Relaxed crystal structures

Ti9In3O2 (C2/m), relaxed in r2SCAN:
{"group": "C2/m", "cell": {"a": 9.928, "b": 6.117, "c": 7.239, "beta": 94.51}, "sites": [["Ti", "2a", 0, 0, 0], ["Ti", "4e", 0.25, 0.25, 0], ["Ti", "4i", 0.3521, 0, 0.3515], ["Ti", "8j", 0.0826, 0.2521, 0.3297], ["In", "2b", 0, 0.5, 0], ["In", "4i", 0.1653, 0, 0.6634], ["O", "4i", 0.1764, 0, 0.1716]]}
